Relaxed structures: P63/mmc CuS(0001) on Fm-3m Cu(100)

5 cells of CuS(0001) on 9 of Cu(100), with [11-20] along [001]; the film is strained by −1.2% and −4.9% in the plane and +1.5% along its normal. The learned potential PET-MAD placed the film on the substrate, for up to three pairs of terminations. DFT then relaxed up to 6 Å on each side of the interface, with the rest of the substrate held and the rest of the film rigid, and the same atoms of each slab alone.

The interface (93 Cu and 30 S atoms), relaxed in r2SCAN+rVV10:
123
Lattice="2.5239 2.5239 0 -12.6197 10.0957 0 0 0 40.32" pbc="T T F"
Cu -2.524 2.523 6.746
Cu 0 2.523 6.746
Cu 2.524 2.523 6.746
Cu -5.048 5.047 6.746
Cu -2.524 5.047 6.746
Cu -7.572 7.571 6.746
Cu -5.048 7.571 6.746
Cu -10.096 10.095 6.746
Cu -7.572 10.095 6.746
Cu -1.263 1.261 8.464
Cu 1.261 1.261 8.464
Cu -3.787 3.785 8.464
Cu -1.263 3.784 8.464
Cu -6.311 6.308 8.464
Cu -3.787 6.308 8.464
Cu -8.834 8.832 8.464
Cu -6.311 8.832 8.464
Cu -8.834 11.356 8.464
Cu 0.001 0.001 10.242
Cu -2.523 2.525 10.242
Cu 0.001 2.525 10.242
Cu -5.047 5.049 10.242
Cu -2.523 5.049 10.242
Cu -7.571 7.573 10.242
Cu -5.047 7.573 10.242
Cu -10.095 10.097 10.242
Cu -7.571 10.097 10.242
Cu -1.262 1.262 11.996
Cu 1.262 1.262 11.996
Cu -3.786 3.786 11.996
Cu -1.262 3.786 11.996
Cu -6.31 6.31 11.996
Cu -3.786 6.31 11.996
Cu -8.834 8.834 11.996
Cu -6.31 8.834 11.996
Cu -8.834 11.358 11.996
Cu -2.532 2.532 13.741
Cu 0.013 2.509 13.747
Cu -7.57 7.571 13.743
Cu -5.045 5.044 13.779
Cu -2.549 5.072 13.761
Cu -5.028 7.552 13.759
Cu -10.111 10.108 13.781
Cu -7.591 10.114 13.753
Cu -10.076 12.596 13.773
Cu -1.232 1.229 15.472
Cu -1.29 3.814 15.453
Cu -6.28 6.28 15.522
Cu -6.305 8.832 15.459
Cu -8.869 8.867 15.503
Cu -3.814 3.811 15.551
Cu -3.782 6.301 15.626
Cu -11.345 11.336 15.59
Cu -8.847 11.362 15.617
Cu -2.503 2.505 17.102
Cu -7.576 7.582 17.086
Cu -0.054 2.575 17.151
Cu -5.1 7.627 17.322
Cu -7.52 10.044 17.27
Cu 2.5 2.53 17.42
Cu -5.051 5.04 17.361
Cu -2.483 5.004 17.408
Cu -10.099 10.08 17.39
Cu -3.905 6.391 19.131
Cu 0.706 1.761 19.226
Cu -8.605 11.081 19.168
Cu -2.996 2.883 19.379
Cu -7.491 7.358 19.446
S -1.426 1.365 19.891
S -7.086 9.49 19.908
S -5.952 5.901 19.982
S -2.498 4.916 20.059
S -10.506 10.451 20.137
S -1.444 1.375 22.045
S -5.986 5.913 22.126
S -7.028 9.46 22.081
S -2.462 4.906 22.203
S -10.527 10.453 22.246
Cu -5.536 7.986 22.847
Cu -0.95 3.405 22.854
Cu -4.521 4.439 22.89
Cu -9.031 8.939 22.888
Cu -10.092 12.54 22.878
Cu 0.537 1.911 25.205
Cu -2.996 2.92 25.205
S -0.947 3.395 25.205
S -4.481 4.404 25.205
Cu -4.006 6.454 25.205
Cu -7.54 7.463 25.205
S -5.49 7.938 25.205
S -9.024 8.947 25.205
Cu -8.549 10.997 25.205
S -10.033 12.481 25.205
Cu -0.984 3.426 27.531
Cu -4.518 4.436 27.531
Cu -5.527 7.969 27.531
Cu -9.061 8.979 27.531
Cu -10.07 12.512 27.531
S -1.462 1.38 28.288
S -2.471 4.914 28.288
S -6.005 5.924 28.288
S -7.014 9.457 28.288
S -10.548 10.467 28.288
S -1.458 1.372 30.374
S -2.467 4.906 30.374
S -6.001 5.915 30.374
S -7.01 9.449 30.374
S -10.544 10.458 30.374
Cu 0.588 1.849 31.165
Cu -2.945 2.859 31.165
Cu -3.955 6.392 31.165
Cu -7.488 7.402 31.165
Cu -8.498 10.935 31.165
S 0.585 1.855 33.431
S -2.948 2.865 33.431
S -3.958 6.398 33.431
S -7.491 7.408 33.431
S -8.501 10.941 33.431
Cu -0.898 3.34 33.61
Cu -4.432 4.35 33.61
Cu -5.441 7.883 33.61
Cu -8.975 8.893 33.61
Cu -9.985 12.426 33.61

The strained slab of P63/mmc CuS(0001) alone (30 Cu and 30 S atoms), relaxed in r2SCAN+rVV10:
60
Lattice="2.5239 2.5239 0 -12.6197 10.0957 0 0 0 28" pbc="T T F"
Cu 0.567 1.841 7.052
Cu -2.966 2.851 7.052
Cu -3.975 6.385 7.051
Cu -7.509 7.394 7.052
Cu -8.519 10.927 7.051
S -1.484 1.37 7.332
S -2.493 4.903 7.331
S -6.026 5.914 7.33
S -7.036 9.447 7.331
S -10.57 10.456 7.33
S -1.482 1.359 9.498
S -2.491 4.893 9.497
S -6.025 5.903 9.497
S -7.034 9.437 9.498
S -10.568 10.446 9.497
Cu -1.009 3.408 10.282
Cu -4.542 4.418 10.282
Cu -5.551 7.952 10.282
Cu -9.084 8.962 10.282
Cu -10.094 12.495 10.282
Cu 0.548 1.909 12.569
Cu -2.986 2.919 12.569
S -0.936 3.394 12.568
S -4.47 4.403 12.568
Cu -3.995 6.453 12.569
Cu -7.529 7.462 12.569
S -5.479 7.937 12.568
S -9.013 8.946 12.568
Cu -8.538 10.996 12.569
S -10.023 12.48 12.568
Cu -0.973 3.425 14.894
Cu -4.507 4.435 14.894
Cu -5.516 7.968 14.894
Cu -9.05 8.978 14.894
Cu -10.059 12.511 14.894
S -1.451 1.379 15.651
S -2.461 4.913 15.651
S -5.994 5.922 15.651
S -7.004 9.456 15.651
S -10.537 10.466 15.651
S -1.447 1.371 17.737
S -2.456 4.905 17.737
S -5.99 5.914 17.737
S -7 9.448 17.737
S -10.533 10.457 17.737
Cu 0.599 1.848 18.528
Cu -2.934 2.857 18.528
Cu -3.944 6.391 18.528
Cu -7.477 7.401 18.528
Cu -8.487 10.934 18.528
S 0.596 1.854 20.794
S -2.937 2.863 20.794
S -3.947 6.397 20.794
S -7.48 7.407 20.794
S -8.49 10.94 20.794
Cu -0.888 3.339 20.973
Cu -4.421 4.349 20.973
Cu -5.431 7.882 20.973
Cu -8.964 8.892 20.973
Cu -9.974 12.425 20.973

The interface (93 Cu and 30 S atoms), relaxed in r2SCAN+rVV10:
123
Lattice="2.5239 2.5239 0 -12.6197 10.0957 0 0 0 40.32" pbc="T T F"
Cu -2.524 2.523 6.975
Cu 0 2.523 6.975
Cu 2.524 2.523 6.975
Cu -5.048 5.047 6.975
Cu -2.524 5.047 6.975
Cu -7.572 7.571 6.975
Cu -5.048 7.571 6.975
Cu -10.096 10.095 6.975
Cu -7.572 10.095 6.975
Cu -1.263 1.261 8.693
Cu 1.261 1.261 8.693
Cu -3.787 3.785 8.693
Cu -1.263 3.784 8.693
Cu -6.311 6.308 8.693
Cu -3.787 6.308 8.693
Cu -8.834 8.832 8.693
Cu -6.311 8.832 8.693
Cu -8.834 11.356 8.693
Cu 0.001 0.001 10.471
Cu -2.523 2.525 10.471
Cu 0.001 2.525 10.471
Cu -5.047 5.049 10.471
Cu -2.523 5.049 10.471
Cu -7.571 7.573 10.471
Cu -5.047 7.573 10.471
Cu -10.095 10.097 10.471
Cu -7.571 10.097 10.471
Cu -1.262 1.262 12.225
Cu 1.262 1.262 12.225
Cu -3.786 3.786 12.225
Cu -1.262 3.786 12.225
Cu -6.31 6.31 12.225
Cu -3.786 6.31 12.225
Cu -8.834 8.834 12.225
Cu -6.31 8.834 12.225
Cu -8.834 11.358 12.225
Cu -2.518 2.542 13.99
Cu 0.008 2.533 13.989
Cu -5.052 5.042 14.001
Cu -2.528 5.056 13.998
Cu -7.562 7.567 13.989
Cu -5.05 7.565 13.999
Cu -10.09 10.087 13.981
Cu -7.562 10.098 13.984
Cu -10.095 12.617 13.977
Cu -1.229 1.274 15.753
Cu -3.785 3.794 15.798
Cu -1.245 3.823 15.767
Cu -6.322 6.298 15.784
Cu -3.798 6.29 15.8
Cu -8.811 8.835 15.761
Cu -6.307 8.848 15.783
Cu -11.346 11.339 15.756
Cu -8.838 11.349 15.756
Cu -2.476 2.542 17.468
Cu 0.074 2.554 17.488
Cu -5.082 5.03 17.508
Cu -7.575 7.594 17.524
Cu -10.097 10.08 17.488
Cu -7.577 10.125 17.547
Cu -10.077 12.594 17.541
Cu -5.09 7.57 17.573
Cu -2.504 5.034 17.656
Cu -1.123 1.438 19.336
S -2.153 3.325 19.575
S -3.023 6.576 19.556
S -10.039 8.919 19.636
Cu -8.84 7.154 19.73
S -6.688 7.578 19.697
Cu -9.623 11.14 19.698
S 1.031 1.899 19.756
Cu -5.103 6.164 19.82
Cu -1.508 5.223 20.472
Cu -3.084 6.733 21.913
Cu -10.162 8.71 21.933
Cu 1.488 2.159 21.961
Cu -2.041 3.192 21.979
Cu -6.604 7.742 21.978
S 0.013 3.656 22.725
S -3.558 4.681 22.724
S -7.082 5.687 22.727
S -8.114 9.203 22.726
S -11.63 10.209 22.73
S -0.028 3.658 24.823
S -3.562 4.668 24.823
S -7.095 5.677 24.823
S -8.105 9.211 24.823
S -11.638 10.22 24.823
Cu -0.506 1.612 25.581
Cu -1.516 5.146 25.581
Cu -5.049 6.155 25.581
Cu -8.583 7.165 25.581
Cu -9.592 10.698 25.581
S -0.537 1.646 27.906
Cu 1.512 2.121 27.903
Cu -2.021 3.13 27.903
S -1.547 5.179 27.906
S -5.08 6.189 27.906
Cu -3.031 6.664 27.903
S -8.614 7.198 27.906
Cu -6.564 7.673 27.903
Cu -10.098 8.683 27.903
S -9.623 10.732 27.906
Cu -0.531 1.615 30.214
Cu -1.54 5.149 30.214
Cu -5.074 6.158 30.214
Cu -8.607 7.168 30.214
Cu -9.617 10.701 30.214
S -0.055 3.663 30.961
S -3.589 4.673 30.961
S -4.598 8.207 30.961
S -8.132 9.216 30.961
S -11.665 10.226 30.961
S -0.065 3.654 33.146
S -3.598 4.664 33.146
S -4.608 8.197 33.146
S -8.142 9.207 33.146
S -11.675 10.217 33.146
Cu 1.418 2.173 33.449
Cu -2.116 3.183 33.449
Cu -3.126 6.716 33.449
Cu -6.659 7.726 33.449
Cu -10.193 8.736 33.449

The strained slab of P63/mmc CuS(0001) alone (30 Cu and 30 S atoms), relaxed in r2SCAN+rVV10:
60
Lattice="2.5239 2.5239 0 -12.6197 10.0957 0 0 0 28" pbc="T T F"
Cu -0.577 1.715 7.029
Cu -1.587 5.248 7.028
Cu -5.12 6.257 7.022
Cu -8.652 7.267 7.026
Cu -9.664 10.799 7.03
S 1.473 2.19 7.216
S -2.061 3.199 7.217
S -3.071 6.733 7.218
S -6.603 7.742 7.218
S -10.138 8.75 7.216
Cu 1.48 2.179 9.473
Cu -2.054 3.189 9.474
Cu -3.063 6.722 9.474
Cu -6.597 7.731 9.474
Cu -10.13 8.741 9.473
S -0.007 3.665 10.277
S -3.54 4.675 10.278
S -7.074 5.684 10.278
S -8.084 9.218 10.277
S -11.617 10.227 10.277
S -0.007 3.668 12.361
S -3.541 4.678 12.361
S -7.074 5.687 12.361
S -8.084 9.221 12.361
S -11.617 10.23 12.361
Cu -0.485 1.622 13.119
Cu -1.495 5.155 13.119
Cu -5.029 6.165 13.119
Cu -8.562 7.175 13.119
Cu -9.572 10.708 13.119
S -0.516 1.655 15.444
Cu 1.533 2.13 15.441
Cu -2 3.14 15.441
S -1.526 5.189 15.444
S -5.059 6.199 15.444
Cu -3.01 6.674 15.441
S -8.593 7.208 15.444
Cu -6.544 7.683 15.441
Cu -10.077 8.693 15.441
S -9.602 10.742 15.444
Cu -0.51 1.625 17.752
Cu -1.519 5.158 17.752
Cu -5.053 6.168 17.752
Cu -8.586 7.178 17.752
Cu -9.596 10.711 17.752
S -0.034 3.673 18.499
S -3.568 4.683 18.499
S -7.101 5.692 18.499
S -8.111 9.226 18.499
S -11.645 10.236 18.499
S -0.044 3.664 20.684
S -3.578 4.674 20.684
S -4.587 8.207 20.684
S -8.121 9.217 20.684
S -11.654 10.226 20.684
Cu 1.438 2.183 20.987
Cu -2.095 3.193 20.987
Cu -3.105 6.726 20.987
Cu -6.638 7.736 20.987
Cu -10.172 8.745 20.987
